Relaxed structures from a DFT study of one Pt atom on free-standing pristine graphene, at 6% biaxial tension

They can include metastable forms and reference structures, such as a clean host or a free molecule. Learned potentials proposed many of the starting structures, and made any amorphous part.

A slab (C72Pt), relaxed in r2SCAN+rVV10:
73
Lattice="15.6122 0 0 -7.8061 13.5206 0 0 0 14" pbc="T T F"
C 1.323 0.771 5.988
C 3.917 0.769 5.984
C 6.516 0.767 5.986
C 9.113 0.764 5.989
C 11.71 0.771 5.998
C 14.313 0.809 6.022
C 0.004 1.532 5.988
C 2.616 1.522 5.979
C 5.216 1.521 5.984
C 7.815 1.517 5.987
C 10.418 1.516 5.991
C 13.015 1.535 5.999
C 0.008 3.028 5.98
C 2.614 3.025 5.978
C 5.215 3.019 5.983
C 7.815 3.02 5.986
C 10.417 3.023 5.989
C 13.015 3.032 5.989
C -1.295 3.778 5.985
C 1.31 3.777 5.978
C 3.912 3.772 5.98
C 6.516 3.769 5.984
C 9.116 3.771 5.987
C 11.714 3.777 5.988
C -1.294 5.279 5.984
C 1.308 5.275 5.98
C 3.91 5.274 5.981
C 6.515 5.271 5.984
C 9.116 5.27 5.987
C 11.716 5.276 5.987
C -2.596 6.028 5.986
C 0.005 6.027 5.983
C 2.61 6.025 5.981
C 5.212 6.024 5.982
C 7.814 6.019 5.986
C 10.417 6.022 5.987
C -2.596 7.528 5.987
C 0.004 7.529 5.984
C 2.608 7.527 5.982
C 5.21 7.521 5.981
C 7.815 7.52 5.986
C 10.418 7.521 5.988
C -3.897 8.275 5.989
C -1.295 8.279 5.986
C 1.305 8.279 5.984
C 3.906 8.274 5.981
C 6.512 8.27 5.982
C 9.118 8.266 5.989
C -3.898 9.782 5.991
C -1.295 9.782 5.987
C 1.303 9.778 5.986
C 3.904 9.776 5.983
C 6.517 9.766 5.99
C 9.118 9.763 5.998
C -5.19 10.528 5.997
C -2.593 10.534 5.989
C 0.004 10.531 5.987
C 2.602 10.529 5.987
C 5.197 10.528 5.991
C 7.82 10.489 6.021
C -5.18 12.04 5.998
C -2.588 12.034 5.987
C 0.004 12.034 5.987
C 2.598 12.03 5.99
C 5.171 12.018 6.022
C -6.457 12.801 6.02
C -3.884 12.789 5.988
C -1.291 12.785 5.987
C 1.302 12.785 5.988
C 3.894 12.779 5.999
C 7.838 12.02 6.126
C 6.489 12.799 6.128
Pt 7.169 12.404 8.022

A slab (C72Pt), relaxed in r2SCAN+rVV10:
73
Lattice="15.6122 0 0 -7.8061 13.5206 0 0 0 14" pbc="T T F"
C 1.334 0.714 6.02
C 3.909 0.737 5.979
C 6.505 0.741 5.979
C 9.105 0.741 5.98
C 11.701 0.737 5.98
C 14.276 0.713 6.019
C 2.611 1.482 5.989
C 5.209 1.491 5.978
C 7.804 1.493 5.979
C 10.4 1.491 5.978
C 12.998 1.482 5.989
C 2.612 3.005 5.991
C 5.209 2.996 5.979
C 7.805 2.994 5.98
C 10.401 2.996 5.979
C 12.999 3.005 5.989
C 3.908 3.75 5.981
C 6.505 3.746 5.98
C 9.104 3.746 5.98
C 11.701 3.749 5.981
C -1.337 3.773 6.022
C 1.333 3.773 6.024
C -1.316 5.259 6
C 1.313 5.259 6
C 3.907 5.253 5.986
C 6.505 5.251 5.982
C 9.105 5.251 5.982
C 11.702 5.253 5.985
C -2.613 6.008 5.989
C -0.002 6.007 5.998
C 2.61 6.008 5.989
C 5.207 6.002 5.984
C 7.804 6.002 5.983
C 10.402 6.002 5.984
C -2.607 7.506 5.987
C -0.001 7.499 5.991
C 2.604 7.506 5.987
C 5.205 7.504 5.985
C 7.805 7.503 5.984
C 10.405 7.504 5.985
C -3.907 8.255 5.985
C -1.306 8.253 5.988
C 1.302 8.253 5.988
C 3.903 8.255 5.986
C 6.503 8.255 5.985
C 9.106 8.254 5.985
C -3.903 9.753 5.985
C -1.302 9.753 5.986
C 1.3 9.753 5.986
C 3.9 9.753 5.985
C 6.501 9.754 5.986
C 9.109 9.754 5.986
C -5.202 10.501 5.985
C -2.602 10.504 5.984
C -0.002 10.505 5.985
C 2.598 10.503 5.985
C 5.199 10.501 5.985
C 7.805 10.509 5.988
C -5.196 12 5.986
C -2.599 12.005 5.983
C -0.001 12.005 5.983
C 2.596 12.005 5.983
C 5.194 12 5.986
C 7.805 12 5.994
C -6.494 12.747 5.995
C 6.49 12.748 5.995
C -3.899 12.755 5.983
C -1.302 12.757 5.981
C 1.298 12.756 5.982
C 3.896 12.754 5.984
C -0.001 1.464 6.125
C -0.002 3.022 6.13
Pt 0.006 2.233 8.022

A slab (C72Pt), relaxed in r2SCAN+rVV10:
73
Lattice="15.6122 0 0 -7.8061 13.5206 0 0 0 14" pbc="T T F"
C 6.522 0.758 6.446
C 9.008 0.761 6.447
C 7.773 1.523 6.448
C -0.033 11.998 6.449
C -1.285 12.763 6.446
C 1.202 12.759 6.447
C 4.037 0.765 6.459
C 1.558 0.864 6.483
C 5.274 1.522 6.452
C 10.253 1.524 6.489
C 2.801 1.556 6.474
C 5.257 3.044 6.46
C 7.798 3.034 6.463
C 10.341 3.027 6.504
C 2.717 3.058 6.47
C 1.399 3.802 6.481
C 3.98 3.805 6.465
C 6.526 3.795 6.468
C 9.085 3.783 6.479
C 11.675 3.774 6.541
C -1.285 5.212 6.549
C 1.357 5.28 6.486
C 3.954 5.298 6.478
C 6.527 5.296 6.485
C 9.111 5.287 6.485
C 11.711 5.258 6.508
C -2.587 5.975 6.519
C 0.032 5.985 6.507
C 2.642 6.03 6.483
C 5.237 6.047 6.492
C 7.825 6.044 6.491
C 10.42 6.01 6.489
C -2.569 7.474 6.492
C 0.019 7.476 6.492
C 2.614 7.51 6.489
C 5.219 7.545 6.519
C 7.838 7.536 6.507
C 10.448 7.491 6.483
C -3.852 8.223 6.478
C -1.279 8.225 6.486
C 1.304 8.234 6.485
C 9.162 8.241 6.486
C 3.905 8.262 6.508
C 6.521 8.309 6.549
C -3.826 9.716 6.465
C -1.28 9.725 6.469
C 1.279 9.737 6.48
C 3.869 9.747 6.541
C 9.205 9.719 6.482
C -5.09 10.463 6.471
C -2.55 10.477 6.46
C -0.008 10.487 6.464
C 2.535 10.493 6.504
C -5.005 11.965 6.474
C -2.533 11.999 6.452
C 2.447 11.996 6.49
C -6.248 12.657 6.483
C -3.769 12.755 6.459
C 11.46 0.767 6.623
C 0.127 3.041 6.583
C -1.295 3.726 6.631
C 6.512 9.795 6.631
C 7.933 10.48 6.583
C 3.653 12.753 6.624
C 0.388 1.643 6.666
C 12.932 3.021 6.67
C 5.125 10.5 6.67
C 8.194 11.878 6.664
C 12.676 1.55 6.886
C 4.87 11.97 6.887
Pt 15.284 0 7.489
C 13.507 0.684 7.553
C 5.701 12.836 7.554

A slab (C72Pt), relaxed in r2SCAN+rVV10:
73
Lattice="15.6122 0 0 -7.8061 13.5206 0 0 0 14" pbc="T T F"
C 1.496 1.3 6.732
C 0.367 1.95 6.717
C 8.173 11.571 6.71
C -6.311 12.22 6.726
Pt 15.59 0 6.9
C 3.986 0.783 6.906
C 5.238 1.519 6.945
C 2.797 1.691 6.859
C 2.719 3.18 6.916
C 0.063 3.271 6.878
C 1.391 3.947 6.925
C 9.197 9.574 6.923
C 7.869 10.25 6.873
C -5.087 10.341 6.915
C -5.01 11.83 6.857
C -2.568 12.002 6.946
C -3.82 12.738 6.906
C 6.5 0.752 6.96
C 9.013 0.756 6.98
C 11.499 0.767 7.047
C 7.765 1.512 6.971
C 10.271 1.516 6.997
C 7.792 3.011 6.973
C 10.347 3.011 6.989
C 5.239 3.053 6.955
C 12.94 3.059 7.005
C -1.317 3.845 6.966
C 6.514 3.777 6.968
C 9.082 3.753 6.978
C 11.676 3.777 6.984
C 3.982 3.867 6.952
C 9.107 5.242 6.976
C -1.306 5.298 6.979
C 3.952 5.337 6.969
C 6.516 5.266 6.974
C 11.709 5.253 6.977
C 1.356 5.384 6.965
C -2.6 6.007 6.982
C 5.231 6.039 6.976
C 7.818 5.989 6.975
C 10.419 5.969 6.976
C 0.023 6.066 6.971
C 2.644 6.093 6.972
C 10.45 7.428 6.974
C -2.575 7.482 6.977
C 0.012 7.531 6.975
C 5.206 7.514 6.98
C 7.829 7.455 6.971
C 2.613 7.552 6.974
C 9.162 8.137 6.964
C -3.854 8.184 6.971
C 6.501 8.223 6.977
C -1.29 8.255 6.974
C 1.301 8.278 6.974
C 3.903 8.268 6.975
C -3.824 9.654 6.953
C -1.292 9.743 6.969
C 3.87 9.744 6.982
C 6.49 9.676 6.963
C 1.276 9.767 6.977
C -2.567 10.467 6.956
C -0.015 10.509 6.972
C 2.54 10.51 6.987
C 5.133 10.462 7.002
C -0.041 12.008 6.971
C 2.465 12.004 6.996
C -1.306 12.768 6.961
C 1.207 12.765 6.98
C 3.692 12.753 7.047
C 12.748 1.575 7.105
C 4.942 11.945 7.104
C 13.74 0.652 7.29
C 5.935 12.868 7.289
